Relaxed structures: Al0.1875Ga0.8125As0.4375P0.5625/Al0.25Ga0.75As on GaAs(001)

Each layer is strained to the substrate's lattice, and an alloy is one quasirandom cell.

A superlattice of the two layers (Al11As35Ga37P13), relaxed in r2SCAN:
96
Lattice="7.9917 0 0 0 7.9917 0 0 0 33.2425" pbc="T T T"
Ga 4.046 0.001 0.648
Ga 4 3.996 0.678
Al 7.984 4.006 0.694
Ga 7.942 7.977 0.664
P 2.004 4.006 1.994
P 5.984 4.004 1.999
As 2.007 7.985 2.013
P 5.985 7.984 2.018
Ga 5.989 2.008 3.311
Ga 1.999 2.052 3.345
Ga 5.949 5.984 3.344
Ga 2.04 5.942 3.379
As 4.002 2.017 4.735
As 7.982 2.026 4.738
P 4.002 5.969 4.718
As 7.982 5.967 4.734
Ga 3.995 7.933 6.05
Ga 4.003 4.049 6.127
Ga 0.002 7.988 6.096
Al 7.986 4.002 6.186
P 2.016 4.011 7.475
P 5.976 4.011 7.473
As 2.015 7.978 7.481
As 5.978 7.978 7.477
Al 2.051 2.045 8.82
Ga 5.939 2.052 8.815
Ga 2.003 5.948 8.865
Ga 5.987 5.941 8.854
P 4.001 2.021 10.177
As 7.986 2.021 10.176
P 4.003 5.971 10.176
P 7.983 5.966 10.174
Ga 4 4 11.524
Ga 7.944 7.937 11.496
Ga 4.039 7.988 11.459
Al 7.987 4.046 11.568
As 2.01 7.976 12.84
P 5.977 7.975 12.837
P 2.014 4.015 12.855
P 5.977 4.013 12.856
Ga 5.99 1.997 14.138
Ga 2.001 2.043 14.177
Ga 2.059 5.952 14.233
Ga 5.937 5.994 14.194
As 4.007 2.002 15.569
As 7.981 2 15.565
P 4.008 5.99 15.589
As 7.983 5.992 15.566
Ga 4.012 4.035 16.949
Ga 4 7.954 16.941
Ga 7.982 3.999 16.974
Al 0.003 7.989 16.969
As 2.008 4.002 18.366
As 5.99 4.002 18.388
As 2.006 7.985 18.368
As 5.991 7.985 18.371
Al 2.009 1.998 19.771
Ga 5.985 1.995 19.789
Al 2.001 5.993 19.784
Ga 5.993 5.996 19.799
As 0.006 1.997 21.187
As 3.991 1.998 21.204
As 0.005 5.995 21.2
As 3.993 5.994 21.204
Ga 7.99 0.001 22.613
Ga 3.999 3.997 22.617
Ga 7.99 3.994 22.611
Ga 3.998 7.99 22.618
As 1.997 0.003 24.028
As 5.995 0.001 24.029
As 1.998 3.994 24.026
As 5.994 3.995 24.028
Al 1.996 1.999 25.438
Ga 5.993 1.999 25.444
Ga 1.997 5.993 25.436
Ga 5.994 5.992 25.441
As 0.002 1.995 26.851
As 3.992 1.997 26.85
As 0 5.997 26.852
As 3.995 5.994 26.853
Al 0 0.002 28.265
Ga 3.999 0.002 28.27
Ga 0.001 3.996 28.259
Ga 3.993 3.994 28.265
As 1.995 0.002 29.681
As 5.997 0.001 29.681
As 1.995 3.994 29.686
As 5.995 3.994 29.667
Al 1.989 1.994 31.098
Ga 5.998 2.005 31.093
Al 1.997 5.998 31.088
Ga 5.991 5.986 31.081
As 4 2.006 32.495
As 7.985 2.006 32.52
As 4 5.986 32.493
As 7.985 5.983 32.495
